Relaxed structures: FrYO2

In FrYO2, every Y atom was replaced by Sc, La or Lu. Each began in the structure of FrYO2, and the atoms and the lattice relaxed within its symmetry.

FrYO2 (P63/mmc), relaxed in LDA (VASP):
{"group": "P6_3/mmc", "cell": {"a": 3.512, "c": 13.58}, "sites": [["Fr", "2c", "1/3", "2/3", 0.25], ["O", "4f", "1/3", "2/3", 0.5806], ["Y", "2a", 0, 0, 0]]}

FrYO2 (P63/mmc), relaxed in HSE03+SOC (our DFT code):
{"group": "P6_3/mmc", "cell": {"a": 3.565, "c": 13.869}, "sites": [["Fr", "2c", "1/3", "2/3", 0.25], ["O", "4f", "1/3", "2/3", 0.5797], ["Y", "2a", 0, 0, 0]]}

FrScO2 (P63/mmc), relaxed in PBEsol (our DFT code):
{"group": "P6_3/mmc", "cell": {"a": 3.362, "c": 13.47}, "sites": [["Fr", "2c", "1/3", "2/3", 0.25], ["O", "4f", "1/3", "2/3", 0.5762], ["Sc", "2a", 0, 0, 0]]}

FrScO2 (P63/mmc), relaxed in r2SCAN+D3(BJ)-ATM (our DFT code):
{"group": "P6_3/mmc", "cell": {"a": 3.384, "c": 13.592}, "sites": [["Fr", "2c", "1/3", "2/3", 0.25], ["O", "4f", "1/3", "2/3", 0.5757], ["Sc", "2a", 0, 0, 0]]}

FrScO2 (P63/mmc), relaxed in HSE06 (our DFT code):
{"group": "P6_3/mmc", "cell": {"a": 3.38, "c": 13.609}, "sites": [["Fr", "2c", "1/3", "2/3", 0.25], ["O", "4f", "1/3", "2/3", 0.5756], ["Sc", "2a", 0, 0, 0]]}

FrScO2 (P63/mmc), relaxed in HSE03+SOC (our DFT code):
{"group": "P6_3/mmc", "cell": {"a": 3.381, "c": 13.606}, "sites": [["Fr", "2c", "1/3", "2/3", 0.25], ["O", "4f", "1/3", "2/3", 0.5756], ["Sc", "2a", 0, 0, 0]]}

FrLaO2 (P63/mmc), relaxed in PBEsol (our DFT code):
{"group": "P6_3/mmc", "cell": {"a": 3.762, "c": 13.807}, "sites": [["Fr", "2c", "1/3", "2/3", 0.25], ["La", "2a", 0, 0, 0], ["O", "4f", "1/3", "2/3", 0.5834]]}

FrLaO2 (P63/mmc), relaxed in r2SCAN+D3(BJ)-ATM (our DFT code):
{"group": "P6_3/mmc", "cell": {"a": 3.789, "c": 13.944}, "sites": [["Fr", "2c", "1/3", "2/3", 0.25], ["La", "2a", 0, 0, 0], ["O", "4f", "1/3", "2/3", 0.5834]]}

FrLaO2 (P63/mmc), relaxed in HSE03+SOC (our DFT code):
{"group": "P6_3/mmc", "cell": {"a": 3.786, "c": 14.008}, "sites": [["Fr", "2c", "1/3", "2/3", 0.25], ["La", "2a", 0, 0, 0], ["O", "4f", "1/3", "2/3", 0.583]]}

FrLuO2 (P63/mmc), relaxed in LDA (VASP):
{"group": "P6_3/mmc", "cell": {"a": 3.451, "c": 13.541}, "sites": [["Fr", "2c", "1/3", "2/3", 0.25], ["Lu", "2a", 0, 0, 0], ["O", "4f", "1/3", "2/3", 0.5797]]}

FrLuO2 (P63/mmc), relaxed in r2SCAN+D3(BJ)-ATM (our DFT code):
{"group": "P6_3/mmc", "cell": {"a": 3.5, "c": 13.796}, "sites": [["Fr", "2c", "1/3", "2/3", 0.25], ["Lu", "2a", 0, 0, 0], ["O", "4f", "1/3", "2/3", 0.5788]]}

FrLuO2 (P63/mmc), relaxed in HSE06 (our DFT code):
{"group": "P6_3/mmc", "cell": {"a": 3.511, "c": 13.823}, "sites": [["Fr", "2c", "1/3", "2/3", 0.25], ["Lu", "2a", 0, 0, 0], ["O", "4f", "1/3", "2/3", 0.579]]}

FrLuO2 (P63/mmc), relaxed in HSE03+SOC (our DFT code):
{"group": "P6_3/mmc", "cell": {"a": 3.511, "c": 13.816}, "sites": [["Fr", "2c", "1/3", "2/3", 0.25], ["Lu", "2a", 0, 0, 0], ["O", "4f", "1/3", "2/3", 0.579]]}

FrLaO2 (P63/mmc), held on the lattice of FrYO2, relaxed in r2SCAN (our DFT code):
{"group": "P6_3/mmc", "cell": {"a": 3.576, "c": 13.905}, "sites": [["Fr", "2c", "1/3", "2/3", 0.25], ["La", "2a", 0, 0, 0], ["O", "4f", "1/3", "2/3", 0.5883]]}

FrLaO2 (P63/mmc), held on the lattice of FrYO2, relaxed in PBEsol (our DFT code):
{"group": "P6_3/mmc", "cell": {"a": 3.542, "c": 13.729}, "sites": [["Fr", "2c", "1/3", "2/3", 0.25], ["La", "2a", 0, 0, 0], ["O", "4f", "1/3", "2/3", 0.5888]]}

FrLaO2 (P63/mmc), held on the lattice of FrYO2, relaxed in r2SCAN+D3(BJ)-ATM (our DFT code):
{"group": "P6_3/mmc", "cell": {"a": 3.567, "c": 13.856}, "sites": [["Fr", "2c", "1/3", "2/3", 0.25], ["La", "2a", 0, 0, 0], ["O", "4f", "1/3", "2/3", 0.5886]]}

FrLaO2 (P63/mmc), held on the lattice of FrYO2, relaxed in HSE06 (our DFT code):
{"group": "P6_3/mmc", "cell": {"a": 3.565, "c": 13.876}, "sites": [["Fr", "2c", "1/3", "2/3", 0.25], ["La", "2a", 0, 0, 0], ["O", "4f", "1/3", "2/3", 0.5881]]}

FrLaO2 (P63/mmc), held on the lattice of FrYO2, relaxed in HSE03+SOC (our DFT code):
{"group": "P6_3/mmc", "cell": {"a": 3.565, "c": 13.87}, "sites": [["Fr", "2c", "1/3", "2/3", 0.25], ["La", "2a", 0, 0, 0], ["O", "4f", "1/3", "2/3", 0.5882]]}
